Relaxed structures from a DFT study of SiH2I2 adsorbed on W(110), with half a layer of O in threefold hollows (2×1)

They can include metastable forms and reference structures, such as a clean host or a free molecule. Learned potentials proposed many of the starting structures, and made any amorphous part.

A slab (H2I2O8SiW64), relaxed in r2SCAN+rVV10 with the first 32 atoms held:
77
Lattice="10.9511 0 0 -3.6504 10.3248 0 0 0 29" pbc="T T F"
W 0.913 1.291 5
W 3.65 1.291 5
W 6.388 1.291 5
W 9.126 1.291 5
W 0 3.872 5
W 2.738 3.872 5
W 5.476 3.872 5
W 8.213 3.872 5
W -0.913 6.453 5
W 1.825 6.453 5
W 4.563 6.453 5
W 7.301 6.453 5
W -1.825 9.034 5
W 0.913 9.034 5
W 3.65 9.034 5
W 6.388 9.034 5
W 0 0 7.235
W 2.738 0 7.235
W 5.476 0 7.235
W 8.213 0 7.235
W -0.913 2.581 7.235
W 1.825 2.581 7.235
W 4.563 2.581 7.235
W 7.301 2.581 7.235
W -1.825 5.162 7.235
W 0.913 5.162 7.235
W 3.65 5.162 7.235
W 6.388 5.162 7.235
W -2.738 7.744 7.235
W 0 7.744 7.235
W 2.738 7.744 7.235
W 5.476 7.744 7.235
W 0.904 1.301 9.5
W 3.631 1.3 9.459
W 6.378 1.3 9.5
W 9.108 1.302 9.46
W -0.01 3.882 9.501
W 2.72 3.884 9.46
W 5.467 3.882 9.499
W 8.196 3.882 9.461
W -0.922 6.462 9.502
W 1.808 6.463 9.463
W 4.554 6.461 9.501
W 7.283 6.464 9.461
W -1.834 9.044 9.498
W 0.895 9.045 9.461
W 3.641 9.043 9.499
W 6.371 9.049 9.457
W 5.378 0.081 11.666
W 10.852 0.084 11.665
W 1.835 2.554 11.712
W 7.319 2.555 11.709
W 4.456 2.654 11.652
W 9.94 2.665 11.667
W 0.927 5.135 11.717
W 6.406 5.144 11.719
W 3.544 5.238 11.676
W 9.028 5.244 11.666
W 0.018 7.718 11.719
W 5.494 7.726 11.71
W 2.64 7.828 11.664
W 8.117 7.834 11.655
W -0.898 10.299 11.717
W 4.579 10.302 11.716
O 5.9 3.47 12.85
O 4.99 6.094 12.845
O 1.336 0.907 12.858
O 6.811 0.908 12.86
O 0.428 3.488 12.866
O -0.487 6.07 12.862
O -1.402 8.647 12.859
O 4.074 8.653 12.857
H 6.253 2.302 15.224
I 3.503 4.036 15.293
I 7.448 5.335 15.274
Si 5.845 3.565 15.862
H 5.882 3.488 17.336

A slab (H2I2O8SiW64), relaxed in r2SCAN+rVV10 with the first 32 atoms held:
77
Lattice="10.9511 0 0 -3.6504 10.3248 0 0 0 29" pbc="T T F"
W 0.913 1.291 5
W 3.65 1.291 5
W 6.388 1.291 5
W 9.126 1.291 5
W 0 3.872 5
W 2.738 3.872 5
W 5.476 3.872 5
W 8.213 3.872 5
W -0.913 6.453 5
W 1.825 6.453 5
W 4.563 6.453 5
W 7.301 6.453 5
W -1.825 9.034 5
W 0.913 9.034 5
W 3.65 9.034 5
W 6.388 9.034 5
W 0 0 7.235
W 2.738 0 7.235
W 5.476 0 7.235
W 8.213 0 7.235
W -0.913 2.581 7.235
W 1.825 2.581 7.235
W 4.563 2.581 7.235
W 7.301 2.581 7.235
W -1.825 5.162 7.235
W 0.913 5.162 7.235
W 3.65 5.162 7.235
W 6.388 5.162 7.235
W -2.738 7.744 7.235
W 0 7.744 7.235
W 2.738 7.744 7.235
W 5.476 7.744 7.235
W 0.903 1.3 9.495
W 3.633 1.303 9.461
W 6.377 1.302 9.499
W 9.105 1.301 9.459
W -0.008 3.881 9.498
W 2.724 3.886 9.47
W 5.46 3.884 9.509
W 8.195 3.882 9.457
W -0.918 6.461 9.497
W 1.811 6.462 9.466
W 4.553 6.463 9.505
W 7.284 6.466 9.456
W -1.834 9.044 9.498
W 0.895 9.045 9.456
W 3.642 9.046 9.498
W 6.371 9.051 9.457
W 5.375 0.083 11.659
W 10.848 0.085 11.662
W 1.828 2.549 11.7
W 7.311 2.554 11.713
W 4.456 2.651 11.685
W 9.928 2.657 11.656
W 0.918 5.138 11.721
W 6.412 5.14 11.706
W 3.543 5.239 11.707
W 9.023 5.248 11.656
W 0.018 7.719 11.716
W 5.495 7.724 11.709
W 2.643 7.835 11.652
W 8.121 7.828 11.658
W -0.898 10.297 11.709
W 4.574 10.301 11.718
O 1.342 0.903 12.858
O 6.806 0.902 12.868
O 0.413 3.466 12.853
O 5.915 3.506 12.856
O -0.498 6.069 12.859
O 5.047 6.096 12.859
O -1.402 8.649 12.856
O 4.076 8.645 12.861
I 2.58 5.319 14.872
I 4.143 1.616 15.25
H 1.018 2.489 15.219
Si 2.249 3.048 15.8
H 2.187 3.22 17.265

A slab (H2I2O8SiW64), relaxed in r2SCAN+rVV10 with the first 32 atoms held:
77
Lattice="10.9511 0 0 -3.6504 10.3248 0 0 0 29" pbc="T T F"
W 0.913 1.291 5
W 3.65 1.291 5
W 6.388 1.291 5
W 9.126 1.291 5
W 0 3.872 5
W 2.738 3.872 5
W 5.476 3.872 5
W 8.213 3.872 5
W -0.913 6.453 5
W 1.825 6.453 5
W 4.563 6.453 5
W 7.301 6.453 5
W -1.825 9.034 5
W 0.913 9.034 5
W 3.65 9.034 5
W 6.388 9.034 5
W 0 0 7.235
W 2.738 0 7.235
W 5.476 0 7.235
W 8.213 0 7.235
W -0.913 2.581 7.235
W 1.825 2.581 7.235
W 4.563 2.581 7.235
W 7.301 2.581 7.235
W -1.825 5.162 7.235
W 0.913 5.162 7.235
W 3.65 5.162 7.235
W 6.388 5.162 7.235
W -2.738 7.744 7.235
W 0 7.744 7.235
W 2.738 7.744 7.235
W 5.476 7.744 7.235
W 0.903 1.301 9.496
W 3.632 1.299 9.457
W 6.375 1.301 9.501
W 9.106 1.305 9.461
W -0.009 3.881 9.499
W 2.723 3.887 9.47
W 5.461 3.888 9.505
W 8.195 3.881 9.459
W -0.92 6.462 9.497
W 1.815 6.46 9.468
W 4.554 6.462 9.504
W 7.283 6.465 9.457
W -1.834 9.043 9.498
W 0.895 9.044 9.459
W 3.641 9.046 9.497
W 6.373 9.054 9.452
W 5.377 0.081 11.667
W 10.851 0.085 11.66
W 1.83 2.547 11.704
W 4.459 2.65 11.656
W 7.311 2.556 11.717
W 9.932 2.661 11.667
W 0.907 5.133 11.708
W 6.405 5.138 11.709
W 3.527 5.222 11.736
W 9.017 5.247 11.658
W 0.018 7.717 11.717
W 5.497 7.73 11.694
W 2.642 7.829 11.654
W 8.121 7.831 11.656
W -0.897 10.296 11.714
W 4.575 10.305 11.714
O 1.335 0.901 12.855
O 6.806 0.904 12.863
O 0.426 3.479 12.863
O 5.889 3.479 12.855
O -0.491 6.063 12.86
O 5.06 6.126 12.862
O -1.402 8.648 12.858
O 4.08 8.649 12.854
I 2.963 4.755 14.814
H 4.55 7.58 15.124
I 6.991 5.464 15.615
Si 4.701 6.268 15.772
H 4.345 6.292 17.206

A slab (H2I2O8SiW64), relaxed in r2SCAN+rVV10 with the first 32 atoms held:
77
Lattice="10.9511 0 0 -3.6504 10.3248 0 0 0 29" pbc="T T F"
W 0.913 1.291 5
W 3.65 1.291 5
W 6.388 1.291 5
W 9.126 1.291 5
W 0 3.872 5
W 2.738 3.872 5
W 5.476 3.872 5
W 8.213 3.872 5
W -0.913 6.453 5
W 1.825 6.453 5
W 4.563 6.453 5
W 7.301 6.453 5
W -1.825 9.034 5
W 0.913 9.034 5
W 3.65 9.034 5
W 6.388 9.034 5
W 0 0 7.235
W 2.738 0 7.235
W 5.476 0 7.235
W 8.213 0 7.235
W -0.913 2.581 7.235
W 1.825 2.581 7.235
W 4.563 2.581 7.235
W 7.301 2.581 7.235
W -1.825 5.162 7.235
W 0.913 5.162 7.235
W 3.65 5.162 7.235
W 6.388 5.162 7.235
W -2.738 7.744 7.235
W 0 7.744 7.235
W 2.738 7.744 7.235
W 5.476 7.744 7.235
W 9.114 1.303 9.431
W 8.193 3.884 9.436
W 7.286 6.465 9.438
W 6.376 9.045 9.429
W 0.907 1.295 9.475
W 3.644 1.297 9.485
W 6.377 1.306 9.507
W -0.002 3.88 9.483
W 2.728 3.882 9.481
W 5.459 3.886 9.516
W -0.921 6.455 9.486
W 1.814 6.463 9.483
W 4.547 6.476 9.505
W -1.819 9.036 9.489
W 0.911 9.034 9.493
W 3.637 9.051 9.509
W 10.854 0.085 11.614
W 9.934 2.666 11.627
W 9.017 5.247 11.627
W 8.12 7.834 11.633
W 1.807 2.566 11.729
W 7.339 2.551 11.681
W 0.886 5.146 11.703
W 6.397 5.126 11.69
W 3.53 5.241 11.727
W 5.51 7.71 11.678
W -0.943 10.303 11.698
W 4.602 10.296 11.679
W 5.38 0.102 11.782
W 4.488 2.626 11.752
W 0.014 7.733 11.766
W 2.661 7.775 11.762
O 0.342 3.489 12.832
O 1.292 0.882 12.853
O 6.984 0.915 12.895
O 6.061 3.506 12.884
O -0.54 6.013 12.857
O 5.072 6.113 12.869
O -1.456 8.641 12.854
O 4.194 8.674 12.855
Si 4.427 0.752 14.007
I 3.236 3.631 14.148
I 1.492 8.184 14.308
H 3.106 0.474 14.63
H 5.364 1.178 15.078

A slab (H2I2O8SiW64), relaxed in rev-vdW-DF2 with the first 32 atoms held:
77
Lattice="10.9873 0 0 -3.6624 10.3589 0 0 0 29.0957" pbc="T T F"
W 0.916 1.295 5.017
W 3.662 1.295 5.017
W 6.409 1.295 5.017
W 9.156 1.295 5.017
W 0 3.885 5.017
W 2.747 3.885 5.017
W 5.494 3.885 5.017
W 8.24 3.885 5.017
W -0.916 6.474 5.017
W 1.831 6.474 5.017
W 4.578 6.474 5.017
W 7.325 6.474 5.017
W -1.831 9.064 5.017
W 0.916 9.064 5.017
W 3.662 9.064 5.017
W 6.409 9.064 5.017
W 0 0 7.259
W 2.747 0 7.259
W 5.494 0 7.259
W 8.24 0 7.259
W -0.916 2.59 7.259
W 1.831 2.59 7.259
W 4.578 2.59 7.259
W 7.325 2.59 7.259
W -1.831 5.179 7.259
W 0.916 5.179 7.259
W 3.662 5.179 7.259
W 6.409 5.179 7.259
W -2.747 7.77 7.259
W 0 7.77 7.259
W 2.747 7.77 7.259
W 5.494 7.77 7.259
W 0.901 1.305 9.531
W 3.641 1.31 9.486
W 6.399 1.305 9.524
W 9.137 1.307 9.488
W -0.017 3.9 9.534
W 2.726 3.896 9.486
W 5.484 3.893 9.526
W 8.226 3.901 9.5
W -0.927 6.484 9.536
W 1.813 6.487 9.486
W 4.572 6.483 9.527
W 7.314 6.483 9.497
W -1.84 9.077 9.525
W 0.899 9.084 9.481
W 3.653 9.072 9.526
W 6.391 9.077 9.486
W 5.389 0.092 11.695
W 10.882 0.091 11.704
W 1.834 2.569 11.748
W 7.324 2.559 11.737
W 4.464 2.671 11.695
W 9.964 2.673 11.704
W 0.924 5.158 11.74
W 6.395 5.154 11.739
W 3.545 5.266 11.697
W 5.505 7.747 11.747
W 0.02 7.756 11.73
W 2.65 7.862 11.694
W 8.141 7.864 11.687
W -0.91 10.342 11.744
W 4.588 10.334 11.745
W 9.031 5.247 11.781
O 1.339 0.912 12.907
O 6.838 0.903 12.903
O 0.427 3.5 12.911
O 5.908 3.485 12.896
O -0.403 6.147 12.913
O 4.997 6.085 12.899
O -1.387 8.681 12.9
O 4.09 8.681 12.906
I 8.379 4.749 14.78
H -1.043 7.573 15.347
I 6.789 8.46 15.313
Si -2.308 6.991 15.851
H -2.309 6.731 17.314

A slab (H2I2O8SiW64), relaxed in vdW-DF2 with the first 32 atoms held:
77
Lattice="11.2424 0 0 -3.7475 10.5994 0 0 0 29.7714" pbc="T T F"
W 0.937 1.325 5.133
W 3.747 1.325 5.133
W 6.558 1.325 5.133
W 9.369 1.325 5.133
W 0 3.975 5.133
W 2.811 3.975 5.133
W 5.622 3.975 5.133
W 8.431 3.975 5.133
W -0.937 6.625 5.133
W 1.873 6.625 5.133
W 4.684 6.625 5.133
W 7.495 6.625 5.133
W -1.874 9.274 5.133
W 0.937 9.274 5.133
W 3.747 9.274 5.133
W 6.558 9.274 5.133
W 0 0 7.428
W 2.811 0 7.428
W 5.622 0 7.428
W 8.431 0 7.428
W -0.937 2.65 7.428
W 1.873 2.65 7.428
W 4.684 2.65 7.428
W 7.495 2.65 7.428
W -1.874 5.299 7.428
W 0.937 5.299 7.428
W 3.747 5.299 7.428
W 6.558 5.299 7.428
W -2.811 7.95 7.428
W 0 7.95 7.428
W 2.811 7.95 7.428
W 5.622 7.95 7.428
W 3.728 1.339 9.711
W 9.35 1.337 9.71
W 2.791 3.988 9.712
W 8.414 3.989 9.712
W 1.855 6.637 9.712
W 7.477 6.637 9.711
W 0.918 9.288 9.71
W 6.538 9.289 9.709
W 0.928 1.335 9.755
W 6.55 1.335 9.753
W -0.009 3.986 9.754
W 5.613 3.984 9.753
W -0.947 6.633 9.758
W 4.678 6.634 9.754
W -1.882 9.286 9.751
W 3.74 9.284 9.753
W 5.506 0.092 11.975
W 11.127 0.092 11.976
W 1.901 2.62 12.028
W 7.523 2.617 12.021
W 4.567 2.739 11.975
W 10.19 2.742 11.974
W 0.966 5.269 12.027
W 6.582 5.268 12.022
W 3.628 5.388 11.976
W 9.249 5.386 11.988
W 0.033 7.922 12.024
W 5.649 7.919 12.024
W 2.695 8.042 11.975
W 8.315 8.044 11.964
W -0.909 10.57 12.025
W 4.713 10.568 12.024
O 1.376 0.925 13.182
O 7.001 0.922 13.182
O 0.437 3.574 13.184
O 6.063 3.569 13.178
O -0.487 6.234 13.183
O 5.123 6.221 13.177
O -1.427 8.871 13.181
O 4.189 8.874 13.184
H -1.196 7.701 15.718
I 8.403 4.861 15.898
I 6.926 8.717 15.968
Si -2.359 7.247 16.497
H -2.133 7.308 17.952

A slab (H2I2O8SiW64), relaxed in rev-vdW-DF2 with the first 32 atoms held:
77
Lattice="10.9873 0 0 -3.6624 10.3589 0 0 0 29.0957" pbc="T T F"
W 0.916 1.295 5.017
W 3.662 1.295 5.017
W 6.409 1.295 5.017
W 9.156 1.295 5.017
W 0 3.885 5.017
W 2.747 3.885 5.017
W 5.494 3.885 5.017
W 8.24 3.885 5.017
W -0.916 6.474 5.017
W 1.831 6.474 5.017
W 4.578 6.474 5.017
W 7.325 6.474 5.017
W -1.831 9.064 5.017
W 0.916 9.064 5.017
W 3.662 9.064 5.017
W 6.409 9.064 5.017
W 0 0 7.259
W 2.747 0 7.259
W 5.494 0 7.259
W 8.24 0 7.259
W -0.916 2.59 7.259
W 1.831 2.59 7.259
W 4.578 2.59 7.259
W 7.325 2.59 7.259
W -1.831 5.179 7.259
W 0.916 5.179 7.259
W 3.662 5.179 7.259
W 6.409 5.179 7.259
W -2.747 7.77 7.259
W 0 7.77 7.259
W 2.747 7.77 7.259
W 5.494 7.77 7.259
W 0.911 1.297 9.507
W 3.652 1.302 9.51
W 6.402 1.315 9.521
W 9.143 1.309 9.461
W 0 3.889 9.514
W 2.736 3.896 9.512
W 5.475 3.898 9.542
W 8.22 3.9 9.464
W -0.924 6.479 9.517
W 1.82 6.485 9.511
W 4.557 6.497 9.541
W 7.306 6.488 9.471
W -1.826 9.065 9.521
W 0.912 9.065 9.517
W 3.646 9.084 9.54
W 6.394 9.076 9.462
W 10.887 0.095 11.657
W 7.356 2.561 11.708
W 9.966 2.68 11.666
W 6.41 5.149 11.726
W 0.881 5.162 11.733
W 9.035 5.263 11.665
W 5.516 7.742 11.72
W 8.135 7.865 11.675
W -0.939 10.339 11.743
W 4.605 10.331 11.716
W 5.394 0.116 11.786
W 1.815 2.577 11.774
W 4.508 2.639 11.772
W 3.534 5.267 11.769
W 0.006 7.754 11.796
W 2.657 7.805 11.802
O 1.305 0.879 12.905
O 6.997 0.928 12.936
O 0.347 3.505 12.883
O 6.068 3.516 12.918
O -0.551 6.036 12.896
O 5.078 6.131 12.918
O -1.457 8.667 12.902
O 4.192 8.707 12.909
Si 4.499 0.375 14.136
I 3.261 3.528 14.185
I 1.492 8.05 14.438
H 3.141 0.229 14.748
H 5.406 0.958 15.172

A slab (H2I2O8SiW64), relaxed in vdW-DF2 with the first 32 atoms held:
77
Lattice="11.2424 0 0 -3.7475 10.5994 0 0 0 29.7714" pbc="T T F"
W 0.937 1.325 5.133
W 3.747 1.325 5.133
W 6.558 1.325 5.133
W 9.369 1.325 5.133
W 0 3.975 5.133
W 2.811 3.975 5.133
W 5.622 3.975 5.133
W 8.431 3.975 5.133
W -0.937 6.625 5.133
W 1.873 6.625 5.133
W 4.684 6.625 5.133
W 7.495 6.625 5.133
W -1.874 9.274 5.133
W 0.937 9.274 5.133
W 3.747 9.274 5.133
W 6.558 9.274 5.133
W 0 0 7.428
W 2.811 0 7.428
W 5.622 0 7.428
W 8.431 0 7.428
W -0.937 2.65 7.428
W 1.873 2.65 7.428
W 4.684 2.65 7.428
W 7.495 2.65 7.428
W -1.874 5.299 7.428
W 0.937 5.299 7.428
W 3.747 5.299 7.428
W 6.558 5.299 7.428
W -2.811 7.95 7.428
W 0 7.95 7.428
W 2.811 7.95 7.428
W 5.622 7.95 7.428
W 0.936 1.326 9.736
W 3.743 1.331 9.737
W 9.355 1.341 9.68
W 6.557 1.354 9.741
W 0.003 3.979 9.737
W 2.801 3.983 9.734
W 8.414 3.998 9.684
W -0.939 6.632 9.742
W 1.864 6.635 9.726
W 7.474 6.643 9.694
W -1.869 9.279 9.745
W 0.935 9.28 9.736
W 6.539 9.287 9.685
W 5.606 3.988 9.768
W 4.663 6.647 9.768
W 3.726 9.299 9.772
W 11.123 0.093 11.93
W 10.191 2.737 11.934
W 9.23 5.378 11.938
W 7.541 2.611 11.979
W 0.924 5.263 12.003
W 6.577 5.263 12.004
W 3.602 5.387 12.029
W 0.011 7.905 12.038
W 5.654 7.916 12.003
W 8.301 8.04 11.951
W -0.941 10.562 12.027
W 4.717 10.563 11.994
W 5.479 0.102 12.089
W 1.881 2.62 12.054
W 4.597 2.685 12.053
W 2.687 7.968 12.081
O 1.341 0.871 13.184
O 7.163 0.967 13.213
O 0.362 3.571 13.156
O 6.194 3.591 13.182
O -0.553 6.178 13.155
O 5.182 6.261 13.188
O -1.472 8.838 13.168
O 4.269 8.905 13.182
Si 4.766 0.012 14.626
I 3.361 3.532 14.626
I 1.7 8.032 15.077
H -0.344 10.563 15.217
H 5.641 0.727 15.589
